Relaxed structures from a DFT study of Sn(NMe2)4 adsorbed on TiN(111), with a full layer of NH in the places of the next N

They can include metastable forms and reference structures, such as a clean host or a free molecule. Learned potentials proposed many of the starting structures, and made any amorphous part.

A slab (C8H36N52O12SnTi48), relaxed in r2SCAN+rVV10 with the first 48 atoms held:
157
Lattice="10.3475 0 0 -5.1737 8.9612 0 0 0 34" pbc="T T F"
O 1.725 0 5
O 6.898 0 5
O -0.862 1.494 5
O 4.311 1.494 5
O 1.725 2.987 5
O 6.898 2.987 5
O -0.862 4.481 5
O 4.311 4.481 5
O -3.449 5.974 5
O 1.725 5.974 5
O -0.862 7.468 5
O 4.311 7.468 5
Ti 3.449 0 5.95
Ti 8.623 0 5.95
Ti 0.862 1.494 5.95
Ti 6.036 1.494 5.95
Ti -1.725 2.987 5.95
Ti 3.449 2.987 5.95
Ti 0.862 4.481 5.95
Ti 6.036 4.481 5.95
Ti -1.725 5.974 5.95
Ti 3.449 5.974 5.95
Ti -4.311 7.468 5.95
Ti 0.862 7.468 5.95
N 0 0 7.17
N 5.174 0 7.17
N 2.587 1.494 7.17
N 7.761 1.494 7.17
N 0 2.987 7.17
N 5.174 2.987 7.17
N -2.587 4.481 7.17
N 2.587 4.481 7.17
N 0 5.974 7.17
N 5.174 5.974 7.17
N -2.587 7.468 7.17
N 2.587 7.468 7.17
Ti 1.725 0 8.389
Ti 6.898 0 8.389
Ti -0.862 1.494 8.389
Ti 4.311 1.494 8.389
Ti 1.725 2.987 8.389
Ti 6.898 2.987 8.389
Ti -0.862 4.481 8.389
Ti 4.311 4.481 8.389
Ti -3.449 5.974 8.389
Ti 1.725 5.974 8.389
Ti -0.862 7.468 8.389
Ti 4.311 7.468 8.389
N 3.448 0 9.609
N 8.624 -0.001 9.61
N 0.862 1.494 9.612
N 6.036 1.494 9.608
N -1.723 2.989 9.609
N 3.448 2.988 9.612
N 0.864 4.481 9.613
N 6.035 4.482 9.611
N -1.724 5.974 9.61
N 3.449 5.974 9.613
N 0.864 7.467 9.609
N 6.035 7.467 9.612
Ti 5.17 0.001 10.825
Ti 10.346 0.001 10.839
Ti 2.589 1.493 10.836
Ti 7.765 1.497 10.827
Ti -0.003 2.986 10.837
Ti 5.173 2.988 10.831
Ti -2.587 4.483 10.831
Ti 2.59 4.481 10.845
Ti 0.002 5.978 10.836
Ti 5.176 5.972 10.841
Ti -2.586 7.47 10.833
Ti 2.587 7.467 10.838
N 4.307 1.494 12.047
N 6.902 2.991 12.042
N -0.864 4.48 12.049
N 1.725 8.96 12.039
N 1.727 0 12.051
N -0.864 1.495 12.056
N 1.728 2.986 12.054
N 4.31 4.482 12.062
N 1.727 5.977 12.058
N 6.898 5.972 12.051
N -0.862 7.47 12.051
N 4.309 7.467 12.056
Ti 6.037 1.488 13.241
Ti 8.631 0.013 13.286
Ti 0.871 1.502 13.283
Ti 3.458 2.991 13.302
Ti 8.622 2.985 13.293
Ti 0.865 4.491 13.28
Ti 6.031 4.478 13.288
Ti -1.732 5.969 13.276
Ti 3.447 5.994 13.314
Ti -4.307 7.474 13.279
Ti 0.862 7.469 13.285
Ti -1.717 8.958 13.289
N 0.005 2.993 14.346
N 5.18 2.979 14.348
N -0.007 5.971 14.346
N 0.005 0.002 14.355
N 5.182 0.002 14.353
N 2.589 1.492 14.361
N 7.752 1.492 14.352
N 2.583 4.481 14.364
N 7.758 4.476 14.363
N 5.179 5.979 14.36
N -2.587 7.466 14.358
N 2.583 7.479 14.36
H 5.311 2.807 15.339
H 5.243 0.06 15.364
H 2.558 1.444 15.374
H 7.583 1.489 15.354
H 0.027 3.027 15.357
H 2.587 4.459 15.379
H 7.746 4.462 15.377
H -0.064 5.97 15.357
H 5.223 5.966 15.374
H -2.592 7.449 15.373
H 2.521 7.668 15.358
H 5.194 8.912 15.368
H 9.394 1.477 16.659
H 1.413 6.277 16.78
H 3.873 2.327 16.874
H 3.792 6.724 16.881
H 5.618 4.05 16.975
H -0.931 3.146 17.247
H 0.253 7.498 17.311
H 4.217 0.691 17.441
C -0.7 2.1 17.521
C 4.403 1.748 17.643
N 5.826 2.046 17.579
C 1.211 7.029 17.554
N 2.284 8.011 17.553
H 0.39 2.04 17.667
C 3.582 7.376 17.74
C 6.083 3.466 17.782
H 7.157 3.667 17.757
H 4.372 8.125 17.803
Sn 7.126 0.794 18.548
H 1.1 6.5 18.515
H 3.944 1.994 18.615
H 3.632 6.752 18.649
N 8.951 1.664 18.712
H 5.685 3.854 18.735
H -1.412 3.569 19.684
C -1.138 2.514 19.855
H -0.068 2.496 20.105
N 6.321 0.351 20.358
H 5.304 2.177 20.52
H 2.191 7.5 20.509
H 8.66 2.159 20.729
C 5.693 1.38 21.157
C 1.726 8.251 21.153
H 4.847 0.967 21.724
H 0.951 7.744 21.744
H 6.38 1.839 21.888
H 2.494 8.609 21.859

A slab (C8H36N52O12SnTi48), relaxed in r2SCAN+rVV10 with the first 48 atoms held:
157
Lattice="10.3475 0 0 -5.1737 8.9612 0 0 0 34" pbc="T T F"
O 1.725 0 5
O 6.898 0 5
O -0.862 1.494 5
O 4.311 1.494 5
O 1.725 2.987 5
O 6.898 2.987 5
O -0.862 4.481 5
O 4.311 4.481 5
O -3.449 5.974 5
O 1.725 5.974 5
O -0.862 7.468 5
O 4.311 7.468 5
Ti 3.449 0 5.95
Ti 8.623 0 5.95
Ti 0.862 1.494 5.95
Ti 6.036 1.494 5.95
Ti -1.725 2.987 5.95
Ti 3.449 2.987 5.95
Ti 0.862 4.481 5.95
Ti 6.036 4.481 5.95
Ti -1.725 5.974 5.95
Ti 3.449 5.974 5.95
Ti -4.311 7.468 5.95
Ti 0.862 7.468 5.95
N 0 0 7.17
N 5.174 0 7.17
N 2.587 1.494 7.17
N 7.761 1.494 7.17
N 0 2.987 7.17
N 5.174 2.987 7.17
N -2.587 4.481 7.17
N 2.587 4.481 7.17
N 0 5.974 7.17
N 5.174 5.974 7.17
N -2.587 7.468 7.17
N 2.587 7.468 7.17
Ti 1.725 0 8.389
Ti 6.898 0 8.389
Ti -0.862 1.494 8.389
Ti 4.311 1.494 8.389
Ti 1.725 2.987 8.389
Ti 6.898 2.987 8.389
Ti -0.862 4.481 8.389
Ti 4.311 4.481 8.389
Ti -3.449 5.974 8.389
Ti 1.725 5.974 8.389
Ti -0.862 7.468 8.389
Ti 4.311 7.468 8.389
N 8.624 0.001 9.609
N 0.863 1.494 9.612
N 6.036 1.493 9.61
N -1.724 2.988 9.612
N 3.449 2.986 9.61
N 0.862 4.48 9.611
N 6.037 4.481 9.61
N -1.724 5.974 9.612
N 3.449 5.974 9.609
N -4.311 7.469 9.611
N 0.862 7.467 9.61
N -1.725 8.96 9.611
Ti 5.173 0 10.835
Ti 2.588 1.496 10.836
Ti 7.761 1.495 10.834
Ti 0.001 2.99 10.839
Ti 5.176 2.987 10.831
Ti -2.587 4.482 10.837
Ti 2.589 4.478 10.832
Ti -0.003 5.974 10.837
Ti 5.173 5.976 10.831
Ti -2.586 7.467 10.84
Ti 2.591 7.471 10.83
Ti 5.173 8.96 10.836
N 6.901 0.001 12.048
N 6.9 2.988 12.048
N 4.311 4.479 12.046
N 1.725 5.973 12.042
N 4.31 1.496 12.052
N 9.483 1.493 12.052
N 1.727 2.989 12.055
N -0.861 4.483 12.059
N -3.445 5.975 12.054
N -0.865 7.465 12.056
N 4.312 7.469 12.052
N -3.45 8.96 12.051
Ti 8.62 0.005 13.293
Ti 0.864 1.494 13.277
Ti 6.036 1.502 13.274
Ti -1.722 2.99 13.285
Ti 3.448 2.993 13.295
Ti 0.874 4.48 13.293
Ti 6.035 4.487 13.271
Ti -1.711 5.974 13.314
Ti 3.449 5.982 13.27
Ti 0.861 7.475 13.269
Ti 6.033 7.467 13.286
Ti -1.722 8.96 13.287
N 5.177 0.005 14.347
N 2.578 7.463 14.348
N 0.001 0.002 14.356
N 2.585 1.488 14.354
N 7.757 1.496 14.359
N 0.001 2.983 14.355
N 5.175 2.992 14.355
N 2.587 4.488 14.357
N 7.756 4.477 14.36
N 0.011 5.977 14.357
N 5.171 5.972 14.353
N -2.59 7.469 14.364
H 0.017 0.013 15.369
H 5.192 0.011 15.36
H 2.555 1.454 15.366
H 7.742 1.507 15.374
H -0.009 2.975 15.369
H 5.213 2.977 15.368
H 7.681 4.447 15.371
H 2.695 4.582 15.364
H 5.138 5.902 15.365
H 0.202 5.96 15.357
H 2.517 7.42 15.359
H -2.651 7.459 15.377
H -1.097 4.864 16.692
H -0.85 7.389 16.692
H 3.655 2.677 16.779
H 4.154 7.354 16.797
H 3.273 8.878 16.942
H 2.002 3.162 17.118
H 5.493 4.267 17.156
C 3.025 3.21 17.502
H 0.538 8.087 17.537
C 3.881 8.145 17.5
N 3.469 4.592 17.608
C -0.542 4.907 17.639
N 0.429 5.989 17.594
C -0.214 7.294 17.583
H -0.049 3.941 17.775
H 4.806 8.659 17.804
C 4.875 4.662 17.976
H 5.179 5.696 18.154
H 3.073 2.657 18.456
H -1.276 5.024 18.453
H -0.847 7.472 18.469
Sn 2.201 5.861 18.592
N 3.201 7.61 18.658
H 5.118 4.077 18.879
H 7.281 0.418 19.127
C 2.781 8.637 19.588
H 8.828 0.224 19.967
H -0.2 5.356 20.448
H 2.269 8.189 20.441
N 1.892 5.409 20.558
H 0.521 3.795 20.884
H 3.95 5.288 20.943
C 0.616 4.888 21
H 3.095 3.749 21.177
C 3.012 4.843 21.282
H 0.468 5.113 22.064
H 2.916 5.058 22.355

A slab (C8H36N52O12SnTi48), relaxed in r2SCAN+rVV10 with the first 48 atoms held:
157
Lattice="10.3475 0 0 -5.1737 8.9612 0 0 0 34" pbc="T T F"
O 1.725 0 5
O 6.898 0 5
O -0.862 1.494 5
O 4.311 1.494 5
O 1.725 2.987 5
O 6.898 2.987 5
O -0.862 4.481 5
O 4.311 4.481 5
O -3.449 5.974 5
O 1.725 5.974 5
O -0.862 7.468 5
O 4.311 7.468 5
Ti 3.449 0 5.95
Ti 8.623 0 5.95
Ti 0.862 1.494 5.95
Ti 6.036 1.494 5.95
Ti -1.725 2.987 5.95
Ti 3.449 2.987 5.95
Ti 0.862 4.481 5.95
Ti 6.036 4.481 5.95
Ti -1.725 5.974 5.95
Ti 3.449 5.974 5.95
Ti -4.311 7.468 5.95
Ti 0.862 7.468 5.95
N 0 0 7.17
N 5.174 0 7.17
N 2.587 1.494 7.17
N 7.761 1.494 7.17
N 0 2.987 7.17
N 5.174 2.987 7.17
N -2.587 4.481 7.17
N 2.587 4.481 7.17
N 0 5.974 7.17
N 5.174 5.974 7.17
N -2.587 7.468 7.17
N 2.587 7.468 7.17
Ti 1.725 0 8.389
Ti 6.898 0 8.389
Ti -0.862 1.494 8.389
Ti 4.311 1.494 8.389
Ti 1.725 2.987 8.389
Ti 6.898 2.987 8.389
Ti -0.862 4.481 8.389
Ti 4.311 4.481 8.389
Ti -3.449 5.974 8.389
Ti 1.725 5.974 8.389
Ti -0.862 7.468 8.389
Ti 4.311 7.468 8.389
N 3.449 0 9.61
N 8.623 0.001 9.609
N 0.862 1.495 9.61
N 6.036 1.495 9.609
N -1.724 2.989 9.611
N 3.45 2.989 9.611
N 0.863 4.481 9.611
N 6.036 4.481 9.612
N -1.725 5.974 9.611
N 3.449 5.974 9.611
N -4.312 7.467 9.611
N 0.862 7.468 9.61
Ti 0 0.002 10.833
Ti 5.172 0.006 10.831
Ti 2.588 1.495 10.833
Ti 7.759 1.496 10.832
Ti 0.002 2.99 10.837
Ti 5.175 2.984 10.836
Ti -2.585 4.484 10.84
Ti 2.588 4.482 10.838
Ti -0.001 5.974 10.836
Ti 5.172 5.975 10.837
Ti -2.586 7.468 10.833
Ti 2.591 7.468 10.833
N 1.726 0 12.047
N 6.898 0.004 12.044
N -0.863 1.494 12.047
N -0.865 7.467 12.047
N 4.312 1.495 12.054
N 1.725 2.991 12.052
N 6.898 2.985 12.052
N -0.862 4.484 12.06
N 4.309 4.484 12.053
N -3.445 5.976 12.053
N 1.728 5.972 12.051
N 4.311 7.467 12.054
Ti 3.454 0.006 13.281
Ti 8.629 0.003 13.278
Ti 0.868 1.498 13.271
Ti 6.039 1.497 13.295
Ti -1.723 2.988 13.284
Ti 3.449 2.992 13.284
Ti 0.858 4.489 13.297
Ti 6.036 4.482 13.273
Ti -1.719 5.977 13.307
Ti 3.445 5.986 13.307
Ti -4.309 7.469 13.28
Ti 0.867 7.472 13.257
N 0.004 0.005 14.348
N 0.004 8.954 14.348
N 2.585 1.493 14.355
N 7.762 1.49 14.361
N 0.001 2.98 14.355
N 5.174 2.99 14.356
N 2.586 4.482 14.367
N 7.756 4.479 14.358
N 0.001 5.981 14.355
N 5.177 5.972 14.353
N -2.588 7.474 14.357
N 2.581 7.472 14.351
H 0.034 0.032 15.361
H 7.776 1.442 15.374
H 2.564 1.491 15.369
H -0.006 2.931 15.368
H 5.161 3.008 15.37
H 7.733 4.422 15.371
H 2.568 4.464 15.381
H 5.198 5.918 15.365
H 0.11 6.129 15.357
H -2.616 7.5 15.37
H 2.522 7.596 15.359
H -0.004 8.866 15.358
H -1.711 6.051 16.715
H 4.624 7.501 16.684
H 5.922 1.316 16.818
H 0.225 4.473 16.827
H 9.315 0.96 17.018
H 4.174 1.156 17.036
H 3.447 6.312 17.215
C 5.116 1.42 17.548
C 3.925 7.255 17.494
H -1.555 7.639 17.479
N 0.156 6.423 17.595
C -1.29 6.583 17.579
N 2.936 8.313 17.624
C 0.539 5.027 17.723
H 5.046 2.486 17.817
H 1.624 4.925 17.806
C 8.729 0.639 17.892
H 7.972 1.4 18.087
H 4.515 7.092 18.412
H -1.782 6.189 18.485
H 0.087 4.531 18.597
Sn 1.219 7.845 18.606
N 5.374 0.628 18.731
H 9.417 0.618 18.754
H 3.336 0.437 19.344
C 4.326 0.744 19.723
H 4.235 1.787 20.055
N 1.567 7.203 20.499
H 4.564 0.136 20.599
H -0.151 6.003 20.561
H 3.406 8.201 20.635
H 1.339 5.132 20.962
H 3.501 6.473 21.02
C 0.818 6.099 21.056
C 2.87 7.373 21.103
H 0.626 6.263 22.126
H 2.775 7.606 22.173

The free adsorbate (C8H24N4Sn), relaxed in r2SCAN+rVV10:
37
C8H24N4Sn
Sn 0.003 0.007 -0.005
C 2.354 -0.527 -1.793
N 1.569 0.524 -1.182
C 2.346 1.709 -0.886
H 2.786 -0.178 -2.741
H 1.728 -1.393 -2.017
H 3.19 -0.868 -1.16
H 3.224 1.503 -0.251
H 1.73 2.454 -0.377
H 2.721 2.16 -1.815
C -2.013 1.858 1.227
N -0.988 1.76 0.209
C -1.256 2.596 -0.943
H -1.762 1.23 2.085
H -3.011 1.559 0.868
H -2.094 2.892 1.588
H -1.248 3.656 -0.655
H -0.489 2.451 -1.707
H -2.237 2.394 -1.404
C -0.364 -1.443 2.63
N 0.596 -0.82 1.744
C 1.729 -0.252 2.443
H -0.747 -0.756 3.402
H -1.215 -1.823 2.062
H 0.096 -2.292 3.155
H 1.445 0.529 3.168
H 2.435 0.187 1.735
H 2.264 -1.033 3.001
C -0.713 -2.821 -0.825
N -1.169 -1.448 -0.782
C -2.084 -1.119 -1.854
H 0 -3.011 -0.02
H -0.228 -3.084 -1.78
H -1.56 -3.509 -0.695
H -2.418 -0.083 -1.767
H -2.975 -1.759 -1.803
H -1.644 -1.251 -2.856

A slab (C8H36N52O12SnTi48), relaxed in rev-vdW-DF2 with the first 48 atoms held:
157
Lattice="10.362 0 0 -5.181 8.9737 0 0 0 34.0476" pbc="T T F"
O 1.727 0 5.007
O 6.908 0 5.007
O -0.863 1.496 5.007
O 4.317 1.496 5.007
O 1.727 2.991 5.007
O 6.908 2.991 5.007
O -0.863 4.487 5.007
O 4.317 4.487 5.007
O -3.454 5.982 5.007
O 1.727 5.982 5.007
O -0.863 7.479 5.007
O 4.317 7.479 5.007
Ti 3.454 0 5.958
Ti 8.635 0 5.958
Ti 0.863 1.496 5.958
Ti 6.045 1.496 5.958
Ti -1.727 2.991 5.958
Ti 3.454 2.991 5.958
Ti 0.863 4.487 5.958
Ti 6.045 4.487 5.958
Ti -1.727 5.982 5.958
Ti 3.454 5.982 5.958
Ti -4.317 7.479 5.958
Ti 0.863 7.479 5.958
N 0 0 7.18
N 5.181 0 7.18
N 2.591 1.496 7.18
N 7.772 1.496 7.18
N 0 2.991 7.18
N 5.181 2.991 7.18
N -2.591 4.487 7.18
N 2.591 4.487 7.18
N 0 5.982 7.18
N 5.181 5.982 7.18
N -2.591 7.479 7.18
N 2.591 7.479 7.18
Ti 1.727 0 8.401
Ti 6.908 0 8.401
Ti -0.863 1.496 8.401
Ti 4.317 1.496 8.401
Ti 1.727 2.991 8.401
Ti 6.908 2.991 8.401
Ti -0.863 4.487 8.401
Ti 4.317 4.487 8.401
Ti -3.454 5.982 8.401
Ti 1.727 5.982 8.401
Ti -0.863 7.479 8.401
Ti 4.317 7.479 8.401
N 3.454 0 9.623
N 8.636 0.001 9.623
N 0.864 1.497 9.623
N 6.045 1.497 9.622
N -1.726 2.993 9.624
N 3.454 2.993 9.624
N 0.864 4.488 9.625
N 6.045 4.487 9.625
N -1.727 5.982 9.624
N 3.454 5.982 9.624
N -4.318 7.478 9.624
N 0.864 7.478 9.623
Ti 0.001 0.002 10.85
Ti 5.18 0.006 10.846
Ti 2.593 1.497 10.848
Ti 7.772 1.498 10.849
Ti -2.59 7.478 10.848
Ti 0.002 2.994 10.853
Ti 5.182 2.99 10.85
Ti -2.588 4.49 10.854
Ti 2.592 4.489 10.854
Ti -0.001 5.982 10.852
Ti 5.18 5.984 10.852
Ti 2.595 7.479 10.85
N 1.728 0 12.063
N 6.908 0.004 12.062
N -0.864 1.496 12.065
N 4.319 1.497 12.069
N 1.727 2.995 12.069
N 6.908 2.989 12.067
N -0.862 4.489 12.075
N 4.315 4.49 12.069
N -3.45 5.984 12.068
N 1.73 5.98 12.069
N -0.866 7.478 12.062
N 4.317 7.477 12.071
Ti 3.457 0.003 13.293
Ti 8.641 0.002 13.296
Ti 0.869 1.499 13.289
Ti 6.046 1.496 13.308
Ti -1.724 2.992 13.298
Ti 3.454 2.994 13.299
Ti 0.86 4.497 13.315
Ti 6.045 4.486 13.287
Ti -1.723 5.984 13.317
Ti 3.451 5.994 13.321
Ti -4.315 7.478 13.296
Ti 0.869 7.481 13.275
N 0.004 0.003 14.376
N 2.589 1.495 14.381
N 7.772 1.493 14.386
N 0 2.985 14.381
N 5.182 2.994 14.382
N 2.591 4.488 14.392
N 7.767 4.484 14.383
N 0.001 5.99 14.383
N 5.186 5.98 14.379
N -2.589 7.483 14.384
N 2.586 7.483 14.379
N 0.003 8.966 14.372
H 0.036 0.012 15.399
H 2.58 1.488 15.405
H 7.778 1.47 15.409
H 0.005 2.937 15.403
H 5.176 3.014 15.405
H 7.743 4.438 15.406
H 2.579 4.468 15.416
H 5.209 5.927 15.4
H 0.07 6.126 15.4
H -2.606 7.504 15.407
H 2.524 7.596 15.399
H -0.014 8.878 15.39
H 4.601 7.385 16.803
H 5.808 1.213 16.887
H 0.014 4.383 16.914
H -1.883 5.976 16.899
H 9.275 0.831 17.08
H 4.055 1.031 17.184
H 3.42 6.178 17.34
C 3.885 7.14 17.609
C 5.023 1.321 17.652
H 1.533 4.841 17.716
N 0.04 6.344 17.672
H -1.69 7.561 17.692
N 2.882 8.195 17.699
C 0.438 4.943 17.769
C -1.409 6.497 17.753
H 4.947 2.4 17.901
C 8.672 0.521 17.956
H 7.902 1.288 18.127
H 4.469 7.001 18.545
H 0.091 4.445 18.7
H -1.851 6.077 18.683
Sn 1.148 7.752 18.71
H 9.351 0.52 18.837
N 5.344 0.562 18.846
H 3.329 0.408 19.581
C 4.352 0.714 19.896
H 4.29 1.775 20.205
N 1.476 7.152 20.649
H -0.22 5.9 20.716
H 4.636 0.122 20.779
H 3.299 8.205 20.791
H 1.317 5.041 21.025
H 3.463 6.446 21.07
C 0.774 5.999 21.178
C 2.799 7.325 21.222
H 0.621 6.113 22.269
H 2.725 7.49 22.314

A slab (C8H36N52O12SnTi48), relaxed in vdW-DF2 with the first 48 atoms held:
157
Lattice="10.6041 0 0 -5.3021 9.1834 0 0 0 34.8432" pbc="T T F"
O 1.768 0 5.124
O 7.069 0 5.124
O -0.883 1.531 5.124
O 4.418 1.531 5.124
O 1.768 3.061 5.124
O 7.069 3.061 5.124
O -0.883 4.592 5.124
O 4.418 4.592 5.124
O -3.535 6.122 5.124
O 1.768 6.122 5.124
O -0.883 7.653 5.124
O 4.418 7.653 5.124
Ti 3.534 0 6.098
Ti 8.837 0 6.098
Ti 0.883 1.531 6.098
Ti 6.186 1.531 6.098
Ti -1.768 3.061 6.098
Ti 3.534 3.061 6.098
Ti 0.883 4.592 6.098
Ti 6.186 4.592 6.098
Ti -1.768 6.122 6.098
Ti 3.534 6.122 6.098
Ti -4.418 7.653 6.098
Ti 0.883 7.653 6.098
N 0 0 7.348
N 5.302 0 7.348
N 2.651 1.531 7.348
N 7.953 1.531 7.348
N 0 3.061 7.348
N 5.302 3.061 7.348
N -2.651 4.592 7.348
N 2.651 4.592 7.348
N 0 6.122 7.348
N 5.302 6.122 7.348
N -2.651 7.653 7.348
N 2.651 7.653 7.348
Ti 1.768 0 8.597
Ti 7.069 0 8.597
Ti -0.883 1.531 8.597
Ti 4.418 1.531 8.597
Ti 1.768 3.061 8.597
Ti 7.069 3.061 8.597
Ti -0.883 4.592 8.597
Ti 4.418 4.592 8.597
Ti -3.535 6.122 8.597
Ti 1.768 6.122 8.597
Ti -0.883 7.653 8.597
Ti 4.418 7.653 8.597
N 3.534 0 9.847
N 8.837 0.001 9.847
N 0.884 1.532 9.847
N 6.186 1.532 9.846
N -1.766 3.062 9.848
N 3.535 3.062 9.849
N 0.884 4.592 9.848
N 6.185 4.592 9.849
N -1.768 6.122 9.847
N 3.534 6.122 9.848
N 0.884 7.653 9.847
N 6.185 7.653 9.848
Ti 0 0.003 11.102
Ti 5.301 0.007 11.097
Ti 2.652 1.531 11.102
Ti 7.953 1.533 11.101
Ti 0.003 3.063 11.106
Ti 5.303 3.059 11.103
Ti -2.65 4.595 11.106
Ti 2.653 4.594 11.108
Ti -0.002 6.121 11.103
Ti 5.3 6.123 11.105
Ti -2.652 7.653 11.1
Ti 2.655 7.653 11.102
N 1.768 0 12.344
N 7.069 0.003 12.339
N -0.885 1.53 12.345
N 4.418 1.532 12.347
N 1.767 3.063 12.348
N 7.069 3.059 12.346
N 4.416 4.594 12.348
N -3.533 6.123 12.347
N 1.769 6.12 12.347
N -0.887 7.653 12.339
N 4.417 7.652 12.349
N -0.883 4.593 12.352
Ti 3.537 0.002 13.61
Ti 8.842 0.002 13.613
Ti 0.888 1.534 13.608
Ti 6.187 1.531 13.622
Ti -1.766 3.063 13.613
Ti 3.534 3.063 13.614
Ti 0.879 4.602 13.631
Ti 6.184 4.592 13.604
Ti -1.765 6.123 13.627
Ti 3.531 6.134 13.638
Ti -4.416 7.654 13.611
Ti 0.888 7.654 13.588
N 0.002 0.002 14.693
N 2.65 1.529 14.695
N 7.952 1.528 14.699
N 0 3.056 14.695
N 5.302 3.062 14.697
N 2.65 4.593 14.706
N 7.949 4.59 14.696
N -0.001 6.13 14.691
N 5.304 6.12 14.696
N -2.649 7.655 14.698
N 2.645 7.658 14.69
N 0.002 9.174 14.681
H 0.02 0.001 15.712
H 2.642 1.522 15.715
H 7.959 1.517 15.718
H 0.005 3.019 15.714
H 5.301 3.079 15.716
H 2.649 4.576 15.726
H 7.928 4.563 15.715
H 5.323 6.094 15.714
H 0.02 6.24 15.708
H -2.657 7.665 15.717
H 2.577 7.747 15.706
H 0 9.106 15.696
H 5.863 1.19 17.323
H -0.208 4.449 17.307
H 4.516 7.331 17.349
H -2.129 5.99 17.425
H 9.408 0.572 17.533
H 4.109 0.988 17.511
H 3.255 6.184 17.805
C 5.036 1.289 18.029
H 1.342 4.914 18.015
C 0.259 4.993 18.138
N -0.169 6.406 18.088
C 3.731 7.126 18.088
N 2.746 8.231 18.066
C -1.635 6.53 18.243
H -1.937 7.578 18.179
C 8.708 0.342 18.348
H 4.935 2.356 18.28
H 7.972 1.145 18.398
H -0.022 4.478 19.071
H 4.223 6.993 19.067
Sn 0.959 7.857 19.138
H -2.015 6.116 19.192
H 9.282 0.344 19.289
N 5.297 0.518 19.255
H 3.222 0.352 19.831
C 4.204 0.654 20.235
H 4.119 1.706 20.542
H 4.414 0.055 21.121
H 0.417 5.425 21.099
N 1.219 7.381 21.186
H 2.176 5.442 21.361
H 7.532 0.019 21.564
C 1.23 5.964 21.587
H 3.293 7.779 21.673
C 2.274 8.155 21.868
H 1.072 5.893 22.672
H 2.113 8.114 22.954
